Relaxed structures: amorphous SiO2/HfO2 with an oxide layer of 50% C and 50% Ga

Each slab has the added oxide between SiO2 below and HfO2 above. Learned potentials melted, quenched and relaxed it. DFT then relaxed only its middle, for up to 12 steps.

A slab (C4Ga4Hf24O110Si24), relaxed in r2SCAN:
166
Lattice="10.5 0 0 0 10.5 0 0 0 29" pbc="T T F"
O 4.412 6.795 5.027
O 7.144 5.593 5.128
O 6.762 8.245 5.166
O 9.366 8.758 5.175
O 7.743 0.365 5.36
O 1.712 7.989 5.357
Si 6.051 6.814 5.541
O 9.973 4.476 5.609
O 1.966 5.513 5.562
Si 2.872 6.86 5.747
Si 7.913 9.271 5.755
O 7.751 3.126 5.905
Si 8.308 4.665 5.931
O 5.55 1.588 6.036
Si 0.274 8.526 5.994
Si 7.18 1.645 6.235
Si 0.908 4.649 6.468
O 0.64 10.018 6.486
O 3.124 0.401 6.587
O 1.903 3.441 6.991
Si 4.538 0.977 7.154
O 5.881 6.712 7.153
O 10.245 7.582 7.194
O 8.402 5.485 7.329
O 3.268 7.054 7.325
O 7.734 9.245 7.404
Si 1.796 0.036 7.457
O 4.245 4.676 7.529
O 7.498 1.3 7.813
O 0.429 5.288 7.901
Si 4.544 6.226 7.911
Si 3.195 3.532 8.003
Si 9.655 6.299 7.979
O 5.365 10.351 8.004
O 4.045 2.17 8.112
O 1.057 1.199 8.351
Si 6.973 10.341 8.362
O 2.264 9.379 8.502
O 6.662 3.649 9.024
O 9.28 6.835 9.434
O 2.852 3.952 9.531
O 4.643 6.3 9.517
C 6.353 2.879 9.826
O 7.143 10.162 9.932
Si 0.968 1.239 9.985
Si 2.569 9.41 10.059
O 7.02 6.083 10.439
O 4.095 9.049 10.41
O 2.276 0.44 10.563
O 10.175 0.442 10.56
O 0.909 2.72 10.589
O 6.054 2.103 10.656
Si 1.917 3.977 10.842
Si 8.387 6.823 10.764
O 1.595 8.353 10.809
O 0.988 5.313 10.873
Si 5.47 5.978 10.876
O 8.019 8.254 11.355
Si 7.267 9.655 11.473
O 5.38 4.537 11.575
O 9.215 6.124 11.948
Si 4.5 8.623 11.925
O 5.001 7.091 11.962
Si 9.913 0.232 12.164
Si 0.236 5.707 12.244
O 5.818 9.559 12.233
O 8.302 0.054 12.329
O 8.267 3.151 12.334
O 2.67 3.972 12.256
Si 1.524 8.418 12.439
O 0.346 9.518 12.723
O 3.116 8.774 12.826
O 10.323 1.591 12.941
Hf 6.38 3.408 12.867
O 1.035 6.946 12.977
O 0.044 4.362 13.162
Si 9.594 2.998 13.256
O 4.419 2.506 13.516
Ga 2.904 3.689 14.017
O 6.266 1.611 14.198
O 6.774 4.639 14.241
C 5.016 1.624 14.294
O 1.684 2.507 14.763
O 9.161 3.049 14.824
O 4.331 0.849 15.042
O 8.866 6.804 15.095
O 1.668 9.789 15.088
Ga 2.456 0.88 15.168
Hf 8.377 4.858 15.386
O 3.599 4.428 15.506
O 6.019 8.768 15.496
O 9.231 8.925 15.486
C 9.493 7.71 15.703
O 9.925 0.998 16.171
O 10.315 4.696 16.256
Hf 0.383 2.682 16.505
C 6.429 9.121 16.504
Hf 0.34 9.853 16.529
O 10.444 7.473 16.586
O 1.904 1.209 16.989
O 7.71 4.814 17.153
Hf 3.748 4.521 17.477
O 6.881 9.465 17.536
O 1.717 3.954 17.73
Hf 0.726 5.712 17.701
O 5.269 5.803 17.775
O 2.637 6.403 17.787
O 4.214 2.454 18.002
O 1.711 9.306 18.026
O 4.256 9.482 18.197
O 9.718 2.495 18.349
O 7.151 2.342 18.439
Hf 3.218 0.686 18.496
O 9.662 10.102 18.52
Ga 8.486 1.037 18.742
Hf 8.502 4.063 18.745
Ga 3.04 7.964 18.687
O 9.895 5.432 19.054
Hf 5.527 2.624 19.643
O 4.417 4.342 19.725
Hf 5.631 6.061 19.682
Hf 5.777 9.389 19.739
Hf 0.644 9.528 19.755
O 4.697 0.787 19.939
O 4.442 7.676 19.888
O 1.881 0.558 20.035
O 7.321 0.363 20.072
O 7.049 4.349 20.113
O 6.959 7.735 20.067
O 1.702 7.86 20.078
O 0.622 2.462 21.782
O 5.868 2.464 21.806
O 0.621 5.961 21.782
O 5.867 5.963 21.805
O 0.62 9.462 21.782
O 5.867 9.462 21.806
O 3.15 2.456 21.991
O 8.395 2.465 21.99
O 3.149 5.958 21.989
O 8.394 5.962 21.99
O 3.15 9.458 21.992
O 8.392 9.463 21.992
Hf 2.036 0.707 22.27
Hf 7.28 0.714 22.287
Hf 2.035 4.207 22.267
Hf 7.28 4.213 22.288
Hf 2.035 7.708 22.267
Hf 7.28 7.712 22.288
Hf 4.615 2.456 23.389
Hf 9.872 2.462 23.37
Hf 4.614 5.957 23.387
Hf 9.872 5.961 23.369
Hf 4.615 9.457 23.389
Hf 9.871 9.461 23.37
O 0.663 0.712 23.738
O 0.666 4.209 23.738
O 0.664 7.712 23.737
O 3.467 0.707 23.81
O 5.91 0.711 23.762
O 8.724 0.715 23.805
O 3.467 4.207 23.805
O 5.911 4.211 23.763
O 8.726 4.214 23.806
O 3.467 7.706 23.805
O 5.911 7.708 23.762
O 8.725 7.712 23.804

A slab (C4Ga4Hf24O110Si24), relaxed in r2SCAN:
166
Lattice="10.5 0 0 0 10.5 0 0 0 29" pbc="T T F"
O 4.008 6.889 5.06
O 0.987 2.714 5.198
O 1.86 5.415 5.186
O 1.375 8.033 5.244
O 0.278 0.039 5.39
O 5.607 4.732 5.43
O 6.736 7.254 5.444
O 9.162 8.438 5.598
Si 2.464 6.873 5.656
O 5.872 1.86 5.781
Si 0.933 4.253 5.819
Si 5.41 6.345 5.754
O 9.908 4.815 5.925
Si 0.179 8.973 5.897
Si 1.073 1.298 6.049
O 6.916 9.828 6.043
Si 6.163 3.413 6.247
Si 7.649 8.38 6.235
O 2.594 0.757 6.271
O 7.766 3.491 6.266
Si 6.219 0.589 6.778
Si 8.824 4.387 7.065
O 1.383 4.031 7.349
O 2.664 7.051 7.276
O 5.21 6.527 7.352
O 4.829 0.07 7.474
O 0.377 8.959 7.495
O 0.527 1.597 7.579
Si 3.307 0.58 7.726
O 5.564 3.476 7.748
O 8.032 5.595 7.745
O 7.77 8.082 7.846
O 7.292 1.156 7.89
Si 3.836 6.4 8.203
O 3.392 2.081 8.348
Si 0.557 3.048 8.328
O 9.531 3.603 8.306
O 3.46 4.846 8.326
Si 4.21 3.451 8.612
O 2.446 10.055 8.688
Si 7.976 6.808 8.821
Si 1.133 9.126 8.917
Si 7.519 1.171 9.49
O 4.107 7.018 9.649
O 1.302 7.627 9.584
O 9.325 6.798 9.698
O 1.168 3.156 9.808
O 6.741 6.743 9.866
O 0.293 9.933 10.038
O 8.945 1.555 10.128
O 6.59 2.343 10.137
O 7.006 10.257 10.126
O 4.335 3.447 10.231
Si 0.186 6.937 10.58
Si 5.381 7.128 10.636
O 4.654 0.726 10.762
Si 5.178 2.268 10.872
O 0.63 5.442 11.104
O 5.295 8.617 11.22
Si 5.797 10.112 11.206
Si 0.944 3.83 11.28
Si 9.224 1.715 11.742
Si 0.294 9.665 11.656
O 10.45 8.041 11.774
O 10.228 2.969 11.939
O 5.15 6.068 11.864
O 9.699 0.244 12.234
O 2.245 3.591 12.221
O 1.68 10.029 12.363
O 5.259 2.55 12.504
O 7.911 2.104 12.633
O 6.268 0.088 12.684
C 5.574 6.223 13.143
Si 6.515 1.591 13.255
Ga 3.313 2.65 13.26
O 6.349 7.085 13.493
O 5.027 5.291 13.886
Ga 2.275 10.166 14.06
O 3.537 1.116 14.191
O 9.674 5.477 14.161
O 9.141 8.803 14.33
O 3.353 8.763 14.47
C 10.428 6.181 14.701
O 6.291 1.765 14.791
O 3.447 3.476 14.976
O 0.686 6.876 15.239
C 8.471 9.151 15.204
O 1.189 0.074 15.452
Ga 4.96 5.305 15.725
C 2.61 4.174 15.751
Hf 4.671 1.794 16.021
O 1.532 3.647 16.091
O 3.055 5.298 16.128
O 7.781 9.5 16.076
Hf 4.128 8.652 16.184
O 5.603 3.728 16.442
O 5.367 6.995 16.371
O 5.206 10.339 16.412
O 3.06 1.507 17.34
Hf 1.247 0.037 17.361
O 2.588 8.957 17.413
O 10.274 9.276 17.798
Ga 0.916 3.533 17.924
O 10.289 4.93 17.884
O 0.196 1.822 17.994
O 5.493 1.788 18.061
O 4.72 5.301 18.222
O 4.844 8.688 18.274
Hf 6.175 10.293 18.347
Hf 6.142 3.745 18.443
Hf 5.97 6.976 18.398
O 7.346 5.544 18.522
O 7.32 8.458 18.692
O 7.963 0.379 18.908
O 2.429 3.582 19.046
O 7.918 3.216 19.15
Hf 3.599 1.72 19.324
Hf 9.156 5.149 19.414
Hf 9.199 8.918 19.357
O 2.373 0.098 19.452
Hf 9.307 1.76 19.529
O 2.338 6.997 19.498
Hf 3.249 8.764 19.526
Hf 3.35 5.338 19.656
O 4.956 0.093 19.947
O 9.791 7.036 19.93
O 4.87 3.457 20.012
O 10.199 0.022 20.127
O 10.274 3.527 20.094
O 4.888 6.964 20.099
O 3.692 1.763 21.675
O 8.942 1.767 21.663
O 3.692 5.263 21.675
O 8.946 5.269 21.66
O 3.688 8.771 21.675
O 8.942 8.777 21.66
O 0.974 1.768 21.866
O 6.22 1.765 21.869
O 0.974 5.265 21.862
O 6.22 5.268 21.861
O 0.971 8.769 21.868
O 6.218 8.768 21.862
Hf 10.357 0.019 22.148
Hf 10.359 3.516 22.145
Hf 10.361 7.017 22.144
Hf 5.103 0.016 22.158
Hf 5.106 3.516 22.155
Hf 5.105 7.017 22.155
Hf 7.696 5.268 23.245
Hf 7.695 8.768 23.247
Hf 2.443 1.764 23.261
Hf 7.697 1.766 23.251
Hf 2.442 5.262 23.259
Hf 2.441 8.766 23.261
O 3.739 0.015 23.636
O 8.991 0.019 23.624
O 3.74 3.512 23.631
O 8.99 3.518 23.616
O 3.74 7.015 23.631
O 8.993 7.02 23.613
O 1.296 0.018 23.682
O 6.55 0.015 23.68
O 1.295 3.517 23.682
O 6.551 3.52 23.676
O 1.298 7.014 23.677
O 6.551 7.019 23.675

A slab (C4Ga4Hf24O110Si24), relaxed in r2SCAN:
166
Lattice="10.5 0 0 0 10.5 0 0 0 30" pbc="T T F"
O 7.545 0.778 5.475
O 10.329 0.141 5.591
O 1.851 8.677 5.703
O 4.796 1.503 5.819
O 2.401 5.958 5.921
O 2.276 0.732 5.969
O 6.737 3.185 5.987
Si 8.825 0.057 6.203
Si 6.364 1.635 6.232
O 4.416 7.71 6.204
O 8.548 8.969 6.198
Si 1.202 10.078 6.296
O 6.147 5.694 6.399
Si 2.773 7.508 6.356
O 2.776 3.269 6.479
Si 3.366 1.736 6.586
O 0.393 4.509 6.935
Si 2.027 4.667 6.889
Si 6.69 4.343 7.099
O 9.346 6.672 7.139
Si 5.548 6.995 7.16
Si 8.456 7.984 7.464
O 8.212 4.478 7.642
O 8.913 0.657 7.736
O 6.854 7.806 7.672
O 6.475 1.238 7.814
Si 9.656 5.201 7.75
O 0.888 9.844 7.887
O 2.497 7.604 7.956
O 3.584 1.217 8.101
O 5.593 3.934 8.242
O 2.55 5.073 8.377
O 4.798 6.534 8.521
Si 7.773 1.135 8.798
O 9.142 8.653 8.769
Si 3.217 6.475 8.867
Si 0.05 9.358 9.189
Si 4.605 0.929 9.279
O 10.115 5.268 9.298
O 8.235 2.531 9.448
Si 5.338 3.788 9.841
O 7.253 0.221 10.014
O 4.462 10.062 10.039
O 5.212 2.143 10.052
O 0.864 8.293 10.097
O 10.206 0.075 10.218
O 3.954 4.322 10.37
O 3.036 6.849 10.37
O 6.676 4.332 10.565
Si 7.92 3.318 10.867
Si 10.426 5.054 10.886
O 1.419 4.508 11.167
O 9.244 4.046 11.393
Si 7.236 0.606 11.645
O 10.242 6.479 11.621
Si 2.948 4.247 11.718
Si 0.631 7.831 11.661
Si 4.479 9.787 11.748
Si 10.134 0.044 11.889
O 7.293 2.213 11.855
Si 3.359 7.042 11.934
O 4.526 8.177 12.023
O 5.902 10.419 12.212
O 8.569 0.099 12.321
O 3.14 2.801 12.313
O 3.196 10.472 12.318
O 10.441 9.047 12.415
O 0.536 1.2 12.472
O 3.604 5.553 12.502
O 1.979 7.601 12.513
Ga 2.257 1.38 13.056
O 6.164 4.815 13.914
O 1.853 4.33 14.221
O 7.145 8.325 14.225
C 5.498 5.547 14.521
C 6.185 8.846 14.633
O 10.326 5.062 14.782
O 2.263 1.354 14.864
C 0.925 4.379 14.998
O 5.206 9.367 14.995
O 8.139 3.015 15.076
O 4.834 6.283 15.123
O 6.376 1.691 15.48
C 7.085 2.744 15.741
Ga 8.904 4.573 15.811
O 0.946 3.734 16.185
O 7.822 5.983 16.231
Hf 2.191 2.102 16.587
O 6.686 3.49 16.706
O 3.918 3.138 16.834
Ga 8.608 7.56 16.825
Ga 5.099 1.744 16.877
O 10.135 8.563 16.962
O 7.364 8.863 17.011
O 3.692 0.496 17.369
O 9.183 4.094 17.612
O 1.26 1.008 18.059
O 5.493 6.204 18.324
O 6.011 1.232 18.36
Hf 7.272 4.902 18.355
O 1.978 5.932 18.383
O 8.886 6.479 18.446
Hf 0.287 9.706 18.364
O 8.953 0.288 18.524
O 1.978 3.4 18.479
O 2.298 8.941 18.511
Hf 7.008 9.928 18.541
Hf 0.336 4.604 18.637
Hf 3.737 4.504 18.66
O 5.059 9.136 18.738
Si 3.622 9.927 18.666
O 5.604 3.876 18.909
O 7.711 3.121 19.657
O 0.133 8.262 19.805
Hf 1.891 1.873 19.924
O 0.064 2.982 19.88
Hf 1.993 7.215 19.935
O 7.306 8.389 19.862
Hf 9.032 1.651 20.02
O 3.776 2.739 19.983
Hf 5.469 7.29 19.95
O 3.374 0.255 20.078
Hf 5.8 2.314 20.097
Hf 8.937 7.249 20.234
O 7.245 5.807 20.35
O 0.298 0.441 20.386
O 7.197 0.641 20.45
O 3.669 5.475 20.374
O 0.174 5.727 20.355
O 3.697 7.917 20.473
O 1.97 3.854 21.975
O 5.471 3.854 21.972
O 8.974 3.856 21.97
O 1.963 9.106 21.967
O 5.472 9.104 21.967
O 8.982 9.106 21.967
O 1.97 1.133 22.162
O 5.472 1.129 22.163
O 8.973 1.133 22.159
O 1.969 6.38 22.163
O 5.47 6.379 22.164
O 8.971 6.382 22.159
Hf 7.224 0.017 22.449
Hf 0.221 0.014 22.453
Hf 3.719 0.018 22.451
Hf 0.219 5.263 22.455
Hf 3.718 5.265 22.457
Hf 7.221 5.266 22.454
Hf 1.97 2.599 23.557
Hf 5.472 2.601 23.554
Hf 8.973 2.599 23.553
Hf 1.968 7.853 23.552
Hf 5.471 7.852 23.551
Hf 8.973 7.852 23.55
O 0.217 3.892 23.929
O 3.721 3.894 23.93
O 7.223 3.894 23.925
O 0.222 9.143 23.93
O 3.717 9.145 23.919
O 7.224 9.144 23.919
O 0.221 1.448 23.98
O 3.721 1.453 23.978
O 7.222 1.452 23.977
O 0.218 6.7 23.98
O 3.719 6.705 23.979
O 7.221 6.704 23.978

A slab (C4Ga4Hf24O110Si24), relaxed in r2SCAN:
166
Lattice="10.5 0 0 0 10.5 0 0 0 29" pbc="T T F"
O 3.939 5.173 5.042
O 6.318 6.711 5.019
O 8.316 8.392 5.198
O 9.181 1.003 5.339
O 1.421 1.264 5.273
O 1.202 4.577 5.338
O 3.978 0.631 5.474
O 8.992 4.563 5.536
O 10.44 6.802 5.545
O 5.67 9.144 5.506
O 0.269 9.429 5.474
O 6.534 1.057 5.698
Si 5.37 5.598 5.711
Si 6.825 8.054 5.78
Si 0.126 0.5 5.857
O 6.305 4.277 5.867
Si 2.709 4.539 5.93
Si 9.786 8.22 5.904
Si 10.389 5.257 6.018
Si 5.329 0.082 6.148
Si 2.78 1.459 6.142
O 3.137 3.019 6.227
Si 7.97 1.132 6.421
Si 7.769 4.099 6.526
O 8.038 2.604 7.056
O 4.993 6.322 7.111
O 2.613 5.385 7.314
O 7.034 8.044 7.409
O 0.086 0.824 7.469
O 9.595 8.329 7.519
O 8.042 10.459 7.532
O 2.591 0.856 7.643
O 10.423 5.112 7.653
O 5.168 0.045 7.771
O 7.86 4.992 7.875
Si 8.206 8.943 8.098
Si 3.793 6.082 8.155
Si 1.27 0.757 8.57
Si 9.235 4.966 8.745
O 2.835 7.206 8.914
O 4.574 2.741 9.095
Si 4.902 10.001 9.281
O 4.822 5.801 9.411
O 1.318 2.058 9.511
O 0.869 9.997 9.465
O 5.727 8.593 9.641
O 3.398 9.553 9.637
O 9.455 3.677 9.701
O 9.103 6.247 9.742
O 8.333 9.046 9.706
C 4.33 2.047 10.035
O 4.971 0.861 10.281
Si 5.44 7.034 10.295
Si 2.998 8.097 10.268
O 3.426 2.407 11.004
O 6.729 6.355 10.983
Si 1.786 2.145 11.05
Si 0.991 9.83 11.073
Si 8.351 6.265 11.184
O 4.161 7.46 11.225
O 1.754 8.412 11.248
Si 9.602 3.519 11.315
Si 8.608 9.161 11.298
O 1.657 0.663 11.717
O 0.707 3.228 11.681
O 10.038 9.759 11.702
O 8.719 2.253 11.803
O 8.941 4.915 11.934
O 8.618 7.668 11.948
O 7.614 10.253 11.978
Si 7.832 1.216 12.678
O 6.34 1.786 12.927
O 3.611 1.373 13.673
O 0.42 6.442 13.684
O 8.638 0.988 14.111
Si 5.173 1.61 14.074
O 0.368 1.345 14.259
C 0.254 5.473 14.308
Ga 2.219 0.865 14.763
C 9.751 1.148 14.849
O 5.684 0.284 14.906
O 0.09 4.496 14.926
O 5.269 2.938 14.989
O 4.991 6.138 15.062
O 2.017 9.642 15.127
O 2.833 6.748 15.264
C 4.071 6.985 15.36
O 4.402 8.163 15.851
O 9.593 1.077 16.082
O 7.295 7.813 16.155
Hf 6.03 9.433 16.206
Ga 4.066 3.047 16.288
Ga 6.394 6.156 16.321
O 2.864 1.582 16.406
O 7.75 5.036 16.413
O 10.468 7.987 16.372
Hf 1.857 8.283 16.446
O 3.303 4.551 16.833
O 7.505 10.034 17.441
Hf 8.858 8.181 17.519
O 4.972 9.856 17.84
O 4.734 2.45 17.941
O 7.443 2.717 17.931
O 5.409 6.279 17.914
O 10.017 2.886 17.975
O 2.192 9.61 18.047
Hf 8.584 4.44 18.06
O 9.851 9.866 18.144
Hf 3.54 0.768 18.225
Hf 8.732 1.141 18.151
O 9.528 6.309 18.166
O 2.131 6.884 18.242
Hf 3.587 5.437 18.468
O 7.479 7.998 19.189
O 2.011 1.286 19.407
Hf 6.058 2.806 19.426
O 1.934 4.55 19.376
O 7.172 4.785 19.433
Hf 0.597 6.242 19.435
Hf 0.794 2.918 19.514
Hf 6.231 9.68 19.487
Hf 0.785 9.969 19.472
O 7.315 0.939 19.644
Ga 6.309 6.528 19.635
O 4.759 0.935 19.94
O 10.026 1.125 19.919
O 4.671 4.441 19.922
O -0.001 8.108 19.943
O 9.964 4.524 19.974
O 5.006 8.025 20.017
O 0.762 2.793 21.588
O 6.012 2.794 21.59
O 0.762 6.303 21.585
O 6.012 6.299 21.589
O 0.764 9.801 21.587
O 6.013 9.8 21.589
O 3.485 2.804 21.783
O 8.734 2.805 21.783
O 3.485 6.303 21.784
O 8.734 6.303 21.782
O 3.485 9.802 21.782
O 8.736 9.802 21.783
Hf 4.601 1.053 22.072
Hf 9.851 1.053 22.07
Hf 4.599 4.554 22.076
Hf 9.848 4.555 22.072
Hf 4.6 8.054 22.073
Hf 9.851 8.053 22.07
Hf 2.014 2.8 23.172
Hf 7.265 2.801 23.174
Hf 2.014 6.302 23.172
Hf 7.265 6.302 23.174
Hf 2.014 9.801 23.172
Hf 7.266 9.801 23.173
O 0.721 1.053 23.544
O 5.972 1.054 23.545
O 0.722 4.554 23.541
O 5.972 4.552 23.547
O 0.721 8.054 23.544
O 5.972 8.056 23.545
O 3.162 1.052 23.596
O 8.413 1.052 23.596
O 3.162 4.552 23.599
O 8.413 4.554 23.599
O 3.162 8.052 23.597
O 8.414 8.051 23.598

A slab (C4Ga4Hf24O110Si24), relaxed in r2SCAN:
166
Lattice="10.5 0 0 0 10.5 0 0 0 30" pbc="T T F"
O 1.486 5.811 5.434
O 1.448 0.438 5.728
O 2.027 2.975 5.69
O 0.643 8.482 5.791
O 9.312 0.175 6.109
O 3.98 1.221 6.105
Si 1.259 4.335 6.147
O 10.128 4.132 6.187
O 6.756 0.891 6.271
Si 1.515 7.2 6.343
Si 2.407 1.551 6.424
O 5.111 9.277 6.352
Si 0.287 9.986 6.35
O 3.102 7.544 6.557
Si 5.26 0.381 6.676
Si 8.188 0.898 7.083
Si 4.492 8.036 7.235
O 8.543 2.497 7.41
Si 9.067 4.085 7.442
O 7.865 5.227 7.364
O 5.612 6.841 7.431
O 1.867 4.511 7.651
O 0.76 6.857 7.749
O 0.387 9.993 7.973
O 2.063 1.444 8.054
Si 6.961 6.324 8.229
O 5.217 0.581 8.277
O 8.077 10.421 8.428
Si 0.943 5.465 8.57
O 10.018 4.666 8.693
O 7.754 7.709 8.662
O 4.125 8.691 8.692
Si 0.948 0.635 8.974
O 6.237 5.322 9.282
Si 4.861 9.972 9.385
Si 7.732 9.139 9.463
O 10.207 1.515 9.572
O 1.673 5.92 9.986
O 6.244 9.408 9.982
O 1.648 -0.001 10.239
O 1.314 3.274 10.294
O 4.169 3.604 10.324
O 8.831 3.545 10.472
Si 5.243 4.867 10.483
Si 10.275 2.751 10.622
O 4.155 0.039 10.694
O 4.254 6.112 10.834
O 8.631 6.217 10.896
O 8.501 8.791 10.889
Si 2.74 3.282 11.128
Si 8.071 4.731 11.295
Si 2.682 6.002 11.291
Si 2.736 0.303 11.384
O 7.144 1.329 11.542
O 6.465 4.54 11.528
Si 9.151 7.535 11.761
O 0.178 8.081 11.787
O 2.8 1.849 11.869
O 2.567 4.575 12.096
O 10.325 2.472 12.242
O 2.425 7.16 12.369
C 6.675 0.777 12.451
O 2.324 9.761 12.517
Si 1.455 8.405 12.744
O 8.715 4.53 12.761
O 6.197 0.21 13.342
O 8.936 6.99 13.336
Si 9.478 3.198 13.414
O 5.114 3.076 13.945
O 8.377 2.316 14.12
O 1.001 8.541 14.27
O 10.23 4.343 14.404
Si 8.986 5.671 14.368
C 4.59 3.932 14.534
O 6.659 8.185 14.829
O 0.282 0.653 14.985
O 7.633 5.055 14.99
O 4.059 4.799 15.089
Si 0.5 9.606 15.43
Ga 7.628 3.266 15.551
O 3.801 7.753 15.603
C 6.673 9.014 15.628
O 9.758 6.175 15.833
O 9.533 9.082 15.908
C 2.948 7.131 16.052
Ga 10.483 1.669 16.446
O 6.678 9.852 16.448
Ga 10.441 4.412 16.475
O 2.091 6.45 16.477
O 9.192 3.008 16.591
O 1.582 9.554 16.62
O 6.364 2.782 16.659
O 1.271 3.06 16.657
Ga 9.523 7.644 16.959
O 0.243 1.005 18.181
O 0.158 4.944 18.244
O 8.216 7.788 18.279
O 0.285 7.88 18.318
O 5.528 0.938 18.497
O 2.763 1.05 18.547
O 8.028 1.01 18.536
O 5.505 4.693 18.464
O 5.684 8.043 18.523
Hf 6.711 2.8 18.59
O 2.715 4.564 18.622
O 7.991 4.6 18.561
O 2.815 8.012 18.61
Hf 1.613 9.78 18.631
Hf 1.679 2.772 18.692
Hf 6.698 9.862 18.842
Hf 1.611 6.314 18.924
Hf 6.705 6.252 18.927
Hf 9.423 1.081 19.929
Hf 4.194 1.042 20.034
O 0.113 2.847 19.956
Hf 4.214 4.534 20.032
Hf 9.398 4.555 19.977
Hf 9.474 8.021 20.039
O 0.092 9.782 20.041
Hf 4.239 8.07 20.064
O 5.338 2.804 20.153
O 0.137 6.313 20.344
O 8.132 2.8 20.439
O 5.355 6.306 20.399
O 8.07 9.679 20.398
O 2.843 9.793 20.441
O 5.372 9.794 20.36
O 2.846 2.777 20.471
O 2.857 6.3 20.519
O 8.075 6.351 20.477
O 3.991 1.04 22.145
O 9.238 1.049 22.133
O 3.995 4.542 22.142
O 9.24 4.546 22.137
O 3.995 8.034 22.148
O 9.243 8.043 22.137
O 1.464 1.035 22.329
O 6.711 1.05 22.337
O 1.465 4.534 22.331
O 6.713 4.551 22.342
O 1.469 8.033 22.336
O 6.713 8.046 22.34
Hf 2.581 2.786 22.622
Hf 7.827 2.799 22.622
Hf 2.583 6.282 22.626
Hf 7.829 6.298 22.626
Hf 2.581 9.786 22.627
Hf 7.826 9.798 22.62
Hf 5.243 1.044 23.73
Hf 10.491 1.037 23.717
Hf 5.242 4.545 23.732
Hf 10.492 4.535 23.72
Hf 5.244 8.042 23.735
Hf 10.493 8.035 23.721
O 1.14 2.783 24.144
O 3.948 2.794 24.099
O 9.199 2.794 24.093
O 1.138 6.282 24.145
O 3.945 6.286 24.108
O 9.197 6.293 24.099
O 1.136 9.784 24.144
O 3.945 9.791 24.106
O 6.388 9.796 24.149
O 9.195 9.798 24.091
O 6.391 2.796 24.152
O 6.391 6.298 24.158
